Relaxed structures from a DFT study of gaseous GaMe2(O2CH); name: (formato)dimethylgallium

They can include metastable forms and fragments. An ion may have rearranged or come apart. Learned potentials proposed many of the starting structures.

The cation of GaMe2(O2CH) (3 C, 1 Ga, 7 H and 2 O atoms, charge +1, doublet), relaxed in ωB97X-D3(BJ):
13
pbc="F F F"
Ga -0.081 -0.35 -0.113
C 0.297 -1.574 1.336
H 1.362 -1.511 1.6
H -0.329 -1.32 2.203
H 0.053 -2.585 0.973
C 0.439 1.699 0.674
H 1.197 1.9 -0.095
H -0.571 2.108 0.527
H 0.782 1.541 1.702
O 0.423 -0.184 -1.996
C -0.806 0.031 -2.256
O -1.608 0.053 -1.267
H -1.157 0.191 -3.288

The anion of GaMe2(O2CH) (3 C, 1 Ga, 7 H and 2 O atoms, charge -1, doublet), relaxed in ωB97X-D3(BJ):
13
pbc="F F F"
Ga 0.532 -0.598 0.068
C 0.124 -0.972 2.004
H 1.04 -0.945 2.619
H -0.575 -0.206 2.388
H -0.348 -1.96 2.135
C 1.184 1.28 -0.311
H 2.151 1.465 0.189
H 1.318 1.471 -1.389
H 0.449 2.01 0.078
O -2.569 -0.306 -2.526
C -1.481 -0.381 -1.967
O -1.276 -0.645 -0.72
H -0.549 -0.213 -2.568
